Relaxed structures from a DFT study of SiH2I2 adsorbed on bare CoSi2(111), ending in a Si-Co-Si trilayer

They can include metastable forms and reference structures, such as a clean host or a free molecule. Learned potentials proposed many of the starting structures, and made any amorphous part.

A slab (Co27H2I2Si55), relaxed in r2SCAN+rVV10 with the first 27 atoms held:
86
Lattice="11.2586 0 0 -5.6293 9.7502 0 0 0 29" pbc="T T F"
Si 0 0 5
Si 3.753 0 5
Si 7.506 0 5
Si -1.876 3.25 5
Si 1.876 3.25 5
Si 5.629 3.25 5
Si -3.753 6.5 5
Si 0 6.5 5
Si 3.753 6.5 5
Co 0 2.167 5.766
Co 3.753 2.167 5.766
Co 7.506 2.167 5.766
Co -1.876 5.417 5.766
Co 1.876 5.417 5.766
Co 5.629 5.417 5.766
Co -3.753 8.667 5.766
Co 0 8.667 5.766
Co 3.753 8.667 5.766
Si 1.876 1.083 6.532
Si 5.629 1.083 6.532
Si 9.382 1.083 6.532
Si 0 4.333 6.532
Si 3.753 4.333 6.532
Si 7.506 4.333 6.532
Si -1.876 7.583 6.532
Si 1.876 7.583 6.532
Si 5.629 7.583 6.532
Si -0.001 2.165 8.047
Si 3.766 2.162 8.043
Si 7.505 2.166 8.038
Si -1.876 5.416 8.039
Si 1.882 5.415 8.043
Si 5.643 5.41 8.041
Si -3.743 8.658 8.045
Si 0.003 8.665 8.039
Si 3.755 8.664 8.044
Co 1.884 1.078 8.84
Co 5.636 1.079 8.847
Co 9.378 1.083 8.84
Co 0 4.334 8.843
Co 3.767 4.329 8.839
Co 7.513 4.329 8.846
Co -1.87 7.579 8.845
Co 1.878 7.581 8.844
Co 5.637 7.576 8.841
Si -1.873 3.247 9.642
Si 1.882 3.249 9.597
Si 5.641 3.244 9.643
Si -3.744 6.494 9.641
Si 0.003 6.499 9.641
Si 3.758 6.497 9.618
Si -5.628 9.747 9.606
Si -1.867 9.744 9.639
Si 1.879 9.746 9.643
Si 1.894 1.073 11.142
Si 5.643 1.074 11.142
Si 9.382 1.078 11.132
Si 0.006 4.335 11.138
Si 3.777 4.326 11.134
Si 7.521 4.325 11.141
Si -1.865 7.576 11.14
Si 1.881 7.577 11.138
Si 5.645 7.572 11.14
Co -1.863 3.242 11.944
Co 1.891 3.248 11.878
Co 5.646 3.243 11.941
Co -3.742 6.493 11.938
Co 0.005 6.496 11.94
Co 3.764 6.492 11.908
Co -5.621 9.746 11.892
Co -1.868 9.742 11.937
Co 1.885 9.742 11.944
Si 0.012 2.159 12.547
Si 3.761 2.163 12.575
Si 7.517 2.16 12.604
Si -1.87 5.411 12.604
Si 1.884 5.412 12.564
Si 5.637 5.413 12.591
Si -3.75 8.663 12.587
Si 0.007 8.663 12.602
Si 3.763 8.661 12.56
H 9.414 0.919 15.051
I 1.089 1.9 15.925
I 5.156 7.926 16.064
Si 10.311 0.564 16.171
H 9.726 0.869 17.491

A slab (Co27H2I2Si55), relaxed in r2SCAN+rVV10 with the first 27 atoms held:
86
Lattice="11.2586 0 0 -5.6293 9.7502 0 0 0 29" pbc="T T F"
Si 0 0 5
Si 3.753 0 5
Si 7.506 0 5
Si -1.876 3.25 5
Si 1.876 3.25 5
Si 5.629 3.25 5
Si -3.753 6.5 5
Si 0 6.5 5
Si 3.753 6.5 5
Co 0 2.167 5.766
Co 3.753 2.167 5.766
Co 7.506 2.167 5.766
Co -1.876 5.417 5.766
Co 1.876 5.417 5.766
Co 5.629 5.417 5.766
Co -3.753 8.667 5.766
Co 0 8.667 5.766
Co 3.753 8.667 5.766
Si 1.876 1.083 6.532
Si 5.629 1.083 6.532
Si 9.382 1.083 6.532
Si 0 4.333 6.532
Si 3.753 4.333 6.532
Si 7.506 4.333 6.532
Si -1.876 7.583 6.532
Si 1.876 7.583 6.532
Si 5.629 7.583 6.532
Si 0.005 2.172 8.042
Si 3.758 2.17 8.044
Si 7.512 2.172 8.042
Si -1.871 5.407 8.038
Si 1.882 5.408 8.039
Si 5.635 5.409 8.039
Si -3.748 8.658 8.046
Si 0.005 8.658 8.046
Si 3.758 8.662 8.043
Co 1.881 1.083 8.84
Co 5.636 1.083 8.84
Co 9.388 1.088 8.838
Co 0.006 4.332 8.847
Co 3.759 4.331 8.845
Co 7.511 4.332 8.847
Co -1.872 7.57 8.841
Co 1.882 7.574 8.844
Co 5.633 7.574 8.844
Si -1.871 3.253 9.643
Si 1.882 3.252 9.64
Si 5.635 3.252 9.64
Si -3.749 6.495 9.644
Si 0.005 6.495 9.644
Si 3.758 6.493 9.642
Si -5.626 9.746 9.608
Si -1.872 9.743 9.605
Si 1.883 9.746 9.607
Si 1.886 1.084 11.141
Si 5.641 1.084 11.141
Si 9.393 1.09 11.133
Si 0.012 4.332 11.141
Si 3.764 4.327 11.14
Si 7.515 4.332 11.141
Si -1.867 7.567 11.133
Si 1.891 7.569 11.139
Si 5.636 7.57 11.139
Co 1.886 3.246 11.937
Co 5.638 3.245 11.938
Co -1.867 3.252 11.941
Co -3.746 6.497 11.947
Co 0.01 6.497 11.947
Co 3.762 6.489 11.942
Co -5.624 9.747 11.893
Co -1.867 9.743 11.891
Co 1.89 9.748 11.891
Si 0.006 2.164 12.584
Si 3.759 2.16 12.588
Si 7.513 2.164 12.583
Si -1.87 5.417 12.605
Si 1.882 5.413 12.605
Si 5.636 5.413 12.605
Si -3.746 8.668 12.554
Si 0.006 8.668 12.553
Si 3.759 8.664 12.564
H -1.879 7.618 15.059
I 1.759 0.221 16
I 5.799 0.172 15.993
Si -1.867 8.586 16.176
H -1.872 7.931 17.499

A slab (Co27H2I2Si55), relaxed in r2SCAN+rVV10 with the first 27 atoms held:
86
Lattice="11.2586 0 0 -5.6293 9.7502 0 0 0 29" pbc="T T F"
Si 0 0 5
Si 3.753 0 5
Si 7.506 0 5
Si -1.876 3.25 5
Si 1.876 3.25 5
Si 5.629 3.25 5
Si -3.753 6.5 5
Si 0 6.5 5
Si 3.753 6.5 5
Co 0 2.167 5.766
Co 3.753 2.167 5.766
Co 7.506 2.167 5.766
Co -1.876 5.417 5.766
Co 1.876 5.417 5.766
Co 5.629 5.417 5.766
Co -3.753 8.667 5.766
Co 0 8.667 5.766
Co 3.753 8.667 5.766
Si 1.876 1.083 6.532
Si 5.629 1.083 6.532
Si 9.382 1.083 6.532
Si 0 4.333 6.532
Si 3.753 4.333 6.532
Si 7.506 4.333 6.532
Si -1.876 7.583 6.532
Si 1.876 7.583 6.532
Si 5.629 7.583 6.532
Si 0.022 2.152 8.048
Si 3.755 2.164 8.034
Si 7.49 2.151 8.048
Si -1.873 5.437 8.048
Si 1.883 5.416 8.033
Si 5.63 5.417 8.033
Si -3.75 8.665 8.033
Si 0.002 8.665 8.033
Si 3.756 8.662 8.033
Co 9.387 1.077 8.832
Co 0.007 4.331 8.831
Co 3.756 4.33 8.831
Co 7.506 4.332 8.829
Co 1.879 7.582 8.832
Co 5.633 7.582 8.831
Co 1.907 1.065 8.88
Co 5.606 1.065 8.881
Co -1.873 7.613 8.88
Si -1.874 3.248 9.615
Si 1.883 3.249 9.633
Si 5.63 3.249 9.633
Si -3.753 6.498 9.63
Si 0.007 6.497 9.628
Si 3.757 6.497 9.62
Si -5.626 9.745 9.637
Si 1.881 9.745 9.632
Si -1.873 9.748 9.735
Si 9.39 1.078 11.122
Si 0.008 4.33 11.121
Si 7.511 4.328 11.12
Si 3.76 4.354 11.112
Si 1.908 7.566 11.112
Si 5.611 7.566 11.109
Si 1.898 1.073 11.177
Si 5.621 1.071 11.179
Si -1.869 7.592 11.177
Co 0.001 0.003 11.939
Co 7.521 0.004 11.928
Co -1.873 3.248 11.908
Co 1.875 3.249 11.932
Co 5.642 3.249 11.93
Co 0.004 6.486 11.924
Co 3.758 6.497 11.926
Co 7.511 6.486 11.926
Co -1.876 9.748 12.18
Si -3.852 8.599 12.531
Si 0.109 8.605 12.535
Si -0.02 2.18 12.565
Si 7.526 2.177 12.58
Si 3.758 2.283 12.551
Si -1.874 5.394 12.578
Si 1.888 5.419 12.598
Si 5.625 5.418 12.599
Si 3.757 8.655 12.599
I -1.787 9.614 14.841
H 1.09 1.634 15.159
H -4.919 8.961 15.606
Si 1.56 0.397 15.812
I 1.946 0.762 18.185

A slab (Co27H2I2Si55), relaxed in r2SCAN+rVV10 with the first 27 atoms held:
86
Lattice="11.2586 0 0 -5.6293 9.7502 0 0 0 29" pbc="T T F"
Si 0 0 5
Si 3.753 0 5
Si 7.506 0 5
Si -1.876 3.25 5
Si 1.876 3.25 5
Si 5.629 3.25 5
Si -3.753 6.5 5
Si 0 6.5 5
Si 3.753 6.5 5
Co 0 2.167 5.766
Co 3.753 2.167 5.766
Co 7.506 2.167 5.766
Co -1.876 5.417 5.766
Co 1.876 5.417 5.766
Co 5.629 5.417 5.766
Co -3.753 8.667 5.766
Co 0 8.667 5.766
Co 3.753 8.667 5.766
Si 1.876 1.083 6.532
Si 5.629 1.083 6.532
Si 9.382 1.083 6.532
Si 0 4.333 6.532
Si 3.753 4.333 6.532
Si 7.506 4.333 6.532
Si -1.876 7.583 6.532
Si 1.876 7.583 6.532
Si 5.629 7.583 6.532
Si 0.002 2.154 8.042
Si 3.755 2.154 8.046
Si 7.507 2.154 8.045
Si -1.871 5.431 8.035
Si 1.876 5.43 8.035
Si 5.631 5.427 8.037
Si -3.752 8.671 8.025
Si 0.002 8.666 8.035
Si 3.756 8.671 8.025
Co 0.003 4.336 8.823
Co 3.752 4.334 8.822
Co 7.512 4.334 8.822
Co 5.632 7.595 8.835
Co 1.884 1.069 8.874
Co 5.632 1.066 8.882
Co 9.381 1.07 8.874
Co -1.882 7.599 8.858
Co 1.888 7.599 8.858
Si -1.872 3.249 9.62
Si 1.877 3.249 9.62
Si 5.632 3.252 9.617
Si 0.003 6.5 9.62
Si 3.762 6.499 9.616
Si 7.503 6.499 9.614
Si 0.003 0 9.657
Si -1.875 9.748 9.688
Si 1.881 9.748 9.688
Si 0.005 4.334 11.104
Si 3.758 4.358 11.097
Si 7.509 4.358 11.097
Si -1.874 7.568 11.135
Si 1.883 7.567 11.135
Si 5.634 7.574 11.096
Si 1.882 1.075 11.161
Si 5.634 1.085 11.174
Si 9.385 1.075 11.16
Co -1.879 3.256 11.916
Co 1.886 3.255 11.916
Co 5.633 3.253 11.913
Co -3.756 6.504 11.927
Co 0.003 6.483 11.929
Co 3.761 6.503 11.928
Co 0.001 0.017 12.04
Co -1.87 9.739 12.054
Co 1.877 9.739 12.053
Si 5.631 5.392 12.545
Si 0.002 8.583 12.487
Si 0.002 2.239 12.564
Si 3.762 2.266 12.579
Si 7.503 2.268 12.581
Si -1.875 5.401 12.58
Si 1.878 5.403 12.583
Si -3.769 8.615 12.564
Si 3.774 8.614 12.562
Si 5.641 9.122 14.192
I 3.602 0.437 14.633
I 7.678 0.424 14.633
H 5.622 7.776 14.818
H 0.02 0.373 15.289

A slab (Co27H2I2Si55), relaxed in rev-vdW-DF2 with the first 27 atoms held:
86
Lattice="11.3464 0 0 -5.6732 9.8263 0 0 0 29.2262" pbc="T T F"
Si 0 0 5.039
Si 3.782 0 5.039
Si 7.564 0 5.039
Si -1.891 3.275 5.039
Si 1.891 3.275 5.039
Si 5.673 3.275 5.039
Si -3.782 6.551 5.039
Si 0 6.551 5.039
Si 3.782 6.551 5.039
Co 0 2.184 5.811
Co 3.782 2.184 5.811
Co 7.565 2.184 5.811
Co -1.891 5.459 5.811
Co 1.891 5.459 5.811
Co 5.673 5.459 5.811
Co -3.782 8.735 5.811
Co 0 8.735 5.811
Co 3.782 8.735 5.811
Si 1.891 1.091 6.583
Si 5.673 1.091 6.583
Si 9.455 1.091 6.583
Si 0 4.367 6.583
Si 3.782 4.367 6.583
Si 7.564 4.367 6.583
Si -1.891 7.642 6.583
Si 1.891 7.642 6.583
Si 5.673 7.642 6.583
Si 0.003 2.204 8.11
Si 3.787 2.183 8.094
Si 7.564 2.18 8.094
Si -1.887 5.459 8.099
Si 1.893 5.459 8.095
Si 5.673 5.456 8.096
Si -3.759 8.723 8.11
Si 0.004 8.735 8.095
Si 3.762 8.72 8.109
Co 1.897 1.09 8.905
Co 5.676 1.09 8.906
Co 9.455 1.089 8.901
Co 3.784 4.365 8.905
Co 7.565 4.364 8.9
Co 5.676 7.641 8.9
Co 0.005 4.398 8.955
Co -1.857 7.628 8.953
Co 1.865 7.625 8.957
Si 0.002 0 9.705
Si 3.789 0.001 9.724
Si 7.565 0 9.723
Si -1.89 3.273 9.71
Si 1.898 3.272 9.717
Si 5.676 3.271 9.706
Si -3.779 6.547 9.705
Si 3.787 6.547 9.715
Si 0.003 6.549 9.822
Si 1.898 1.09 11.214
Si 5.68 1.115 11.206
Si 9.458 1.087 11.21
Si 7.544 4.348 11.198
Si 3.814 4.35 11.204
Si 5.679 7.642 11.208
Si 0.009 4.381 11.272
Si -1.865 7.636 11.271
Si 1.877 7.631 11.276
Co 0.001 0 12.018
Co 3.779 0.002 12.041
Co 7.578 0 12.04
Co 1.894 3.262 12.031
Co 5.679 3.274 12.036
Co 9.461 3.261 12.02
Co -3.782 6.558 12.014
Co 3.798 6.559 12.028
Co -0.005 6.551 12.294
Si -1.998 5.391 12.649
Si 0 2.163 12.71
Si 3.791 2.188 12.732
Si 7.563 2.187 12.733
Si 2.008 5.396 12.665
Si 5.679 5.454 12.72
Si -3.805 8.747 12.693
Si 3.803 8.747 12.714
Si 0.004 8.857 12.69
I 0.134 6.38 14.986
H -2.709 8.06 15.139
Si -2.1 7.042 16.038
I 7.796 5.104 16.31
H -1.696 7.567 17.37

A slab (Co27H2I2Si55), relaxed in vdW-DF2 with the first 27 atoms held:
86
Lattice="11.6053 0 0 -5.8027 10.0505 0 0 0 29.8932" pbc="T T F"
Si 0 0 5.154
Si 3.869 0 5.154
Si 7.737 0 5.154
Si -1.934 3.35 5.154
Si 1.934 3.35 5.154
Si 5.802 3.35 5.154
Si -3.869 6.7 5.154
Si 0 6.7 5.154
Si 3.869 6.7 5.154
Co 0 2.234 5.944
Co 3.869 2.234 5.944
Co 7.737 2.234 5.944
Co -1.934 5.584 5.944
Co 1.934 5.584 5.944
Co 5.802 5.584 5.944
Co -3.869 8.934 5.944
Co 0 8.934 5.944
Co 3.869 8.934 5.944
Si 1.934 1.116 6.733
Si 5.802 1.116 6.733
Si 9.671 1.116 6.733
Si 0 4.466 6.733
Si 3.869 4.466 6.733
Si 7.737 4.466 6.733
Si -1.934 7.817 6.733
Si 1.934 7.817 6.733
Si 5.802 7.817 6.733
Si 0.006 2.226 8.283
Si 3.874 2.229 8.281
Si 7.742 2.226 8.283
Si -1.929 5.582 8.286
Si 1.943 5.583 8.282
Si 5.805 5.583 8.282
Si -3.866 8.931 8.28
Si 0.008 8.931 8.28
Si 3.874 8.929 8.277
Co 1.94 1.112 9.128
Co 5.807 1.112 9.128
Co 9.676 1.108 9.123
Co 0.009 4.463 9.122
Co 3.874 4.464 9.126
Co 7.738 4.463 9.121
Co -1.929 7.819 9.122
Co 1.943 7.816 9.125
Co 5.804 7.816 9.124
Si -1.929 3.345 9.949
Si 1.941 3.346 9.968
Si 5.806 3.346 9.969
Si -3.865 6.699 9.955
Si 0.006 6.699 9.955
Si 3.874 6.697 9.973
Si -5.797 10.047 9.974
Si -1.929 10.049 9.977
Si 1.939 10.047 9.974
Si 1.946 1.108 11.504
Si 5.814 1.108 11.504
Si 9.683 1.104 11.499
Si 0.015 4.459 11.501
Si 3.88 4.46 11.501
Si 7.745 4.459 11.501
Si -1.922 7.815 11.498
Si 1.949 7.813 11.5
Si 5.811 7.813 11.499
Co -1.924 3.34 12.297
Co 1.945 3.343 12.325
Co 5.812 3.344 12.326
Co -3.861 6.697 12.306
Co 0.014 6.698 12.306
Co 3.879 6.695 12.332
Co -5.793 10.044 12.332
Co -1.924 10.045 12.337
Co 1.944 10.044 12.333
Si -1.929 5.578 13.017
Si 0.003 2.233 13.053
Si 3.874 2.232 13.061
Si 7.744 2.233 13.053
Si 1.938 5.579 13.052
Si 5.81 5.579 13.053
Si -3.862 8.928 13.059
Si 0.004 8.928 13.059
Si 3.873 8.931 13.064
H -1.917 7.022 16.094
I 0.161 4.583 16.76
I 7.621 4.572 16.759
Si -1.915 5.934 17.092
H -1.917 6.448 18.474

A slab (Co27H2I2Si55), relaxed in rev-vdW-DF2 with the first 27 atoms held:
86
Lattice="11.3464 0 0 -5.6732 9.8263 0 0 0 29.2262" pbc="T T F"
Si 0 0 5.039
Si 3.782 0 5.039
Si 7.564 0 5.039
Si -1.891 3.275 5.039
Si 1.891 3.275 5.039
Si 5.673 3.275 5.039
Si -3.782 6.551 5.039
Si 0 6.551 5.039
Si 3.782 6.551 5.039
Co 0 2.184 5.811
Co 3.782 2.184 5.811
Co 7.565 2.184 5.811
Co -1.891 5.459 5.811
Co 1.891 5.459 5.811
Co 5.673 5.459 5.811
Co -3.782 8.735 5.811
Co 0 8.735 5.811
Co 3.782 8.735 5.811
Si 1.891 1.091 6.583
Si 5.673 1.091 6.583
Si 9.455 1.091 6.583
Si 0 4.367 6.583
Si 3.782 4.367 6.583
Si 7.564 4.367 6.583
Si -1.891 7.642 6.583
Si 1.891 7.642 6.583
Si 5.673 7.642 6.583
Si 0 2.171 8.104
Si 3.783 2.17 8.108
Si 7.568 2.168 8.104
Si -1.887 5.468 8.095
Si 1.888 5.47 8.098
Si 5.678 5.465 8.099
Si -3.778 8.742 8.09
Si 0.002 8.737 8.097
Si 3.787 8.74 8.088
Co 9.455 1.077 8.949
Co 0.001 4.367 8.9
Co 3.781 4.365 8.892
Co 7.574 4.363 8.896
Co -1.893 7.655 8.927
Co 1.902 7.661 8.928
Co 5.679 7.655 8.904
Co 1.896 1.079 8.951
Co 5.677 1.077 8.953
Si -1.885 3.273 9.721
Si 1.894 3.273 9.713
Si 5.676 3.278 9.707
Si 0.006 6.549 9.704
Si 3.791 6.549 9.694
Si 7.564 6.547 9.688
Si -5.67 9.824 9.747
Si 7.568 0.002 9.776
Si -1.89 9.824 9.767
Si 0.009 4.365 11.201
Si 3.783 4.401 11.185
Si 7.569 4.378 11.191
Si -1.884 7.622 11.221
Si 1.899 7.63 11.221
Si 5.691 7.631 11.187
Si 1.883 1.074 11.264
Si 5.673 1.094 11.264
Si 9.456 1.08 11.254
Co -1.886 3.271 12.042
Co 1.902 3.277 12.03
Co 5.668 3.282 12.025
Co -3.776 6.544 12.014
Co 0.008 6.534 12.031
Co 3.793 6.562 12.018
Co -1.888 9.81 12.142
Co 7.555 0.013 12.162
Co 11.321 0.009 12.164
Si 0.001 8.653 12.609
Si 0.008 2.252 12.71
Si 3.788 2.286 12.701
Si 7.555 2.291 12.692
Si -1.885 5.441 12.713
Si 1.903 5.45 12.72
Si 5.667 5.444 12.682
Si -3.788 8.667 12.69
Si 3.793 8.677 12.692
Si 5.795 9.212 14.324
I 3.753 0.42 14.759
I 2.222 9.738 14.788
H 5.534 7.872 14.935
H 0.239 0.383 15.433

A slab (Co27H2I2Si55), relaxed in vdW-DF2 with the first 27 atoms held:
86
Lattice="11.6053 0 0 -5.8027 10.0505 0 0 0 29.8932" pbc="T T F"
Si 0 0 5.154
Si 3.869 0 5.154
Si 7.737 0 5.154
Si -1.934 3.35 5.154
Si 1.934 3.35 5.154
Si 5.802 3.35 5.154
Si -3.869 6.7 5.154
Si 0 6.7 5.154
Si 3.869 6.7 5.154
Co 0 2.234 5.944
Co 3.869 2.234 5.944
Co 7.737 2.234 5.944
Co -1.934 5.584 5.944
Co 1.934 5.584 5.944
Co 5.802 5.584 5.944
Co -3.869 8.934 5.944
Co 0 8.934 5.944
Co 3.869 8.934 5.944
Si 1.934 1.116 6.733
Si 5.802 1.116 6.733
Si 9.671 1.116 6.733
Si 0 4.466 6.733
Si 3.869 4.466 6.733
Si 7.737 4.466 6.733
Si -1.934 7.817 6.733
Si 1.934 7.817 6.733
Si 5.802 7.817 6.733
Si 0.003 2.218 8.287
Si 3.874 2.216 8.29
Si 7.736 2.216 8.289
Si -1.928 5.598 8.275
Si 1.935 5.598 8.276
Si 5.805 5.594 8.275
Si -3.865 8.938 8.266
Si 0.003 8.935 8.275
Si 3.871 8.938 8.265
Co 0.005 4.469 9.099
Co 3.871 4.466 9.094
Co 7.743 4.466 9.093
Co -1.938 7.836 9.143
Co 1.946 7.835 9.143
Co 5.806 7.827 9.107
Co 1.947 1.1 9.166
Co 5.807 1.093 9.183
Co 9.667 1.101 9.165
Si 1.938 3.35 9.941
Si -1.929 3.35 9.941
Si 5.807 3.35 9.941
Si 0.004 6.696 9.934
Si 3.88 6.696 9.922
Si 7.733 6.696 9.92
Si -5.798 10.048 9.977
Si -1.933 10.048 10.035
Si 1.942 10.049 10.034
Si 3.879 4.499 11.44
Si 7.74 4.498 11.44
Si 5.809 7.816 11.445
Si 1.938 1.096 11.537
Si 9.679 1.098 11.534
Si 0.008 4.462 11.456
Si -1.918 7.801 11.491
Si 1.932 7.802 11.492
Si 5.81 1.103 11.559
Co -1.938 3.356 12.3
Co 1.95 3.355 12.3
Co 5.808 3.353 12.302
Co -3.868 6.709 12.293
Co 0.005 6.675 12.314
Co 3.877 6.708 12.295
Co 0.002 0.021 12.444
Co -1.934 10.031 12.48
Co 1.943 10.034 12.479
Si 0.002 8.831 12.944
Si 0.003 2.326 13.006
Si 3.879 2.356 13.016
Si 7.734 2.358 13.017
Si -1.941 5.565 13.025
Si 1.943 5.565 13.028
Si 5.804 5.555 12.983
Si -3.894 8.87 13.004
Si 3.898 8.872 13.003
Si 5.818 9.349 14.652
I 3.725 0.496 15.246
I 7.902 0.468 15.248
H 5.798 8 15.264
H 0.026 0.295 15.749
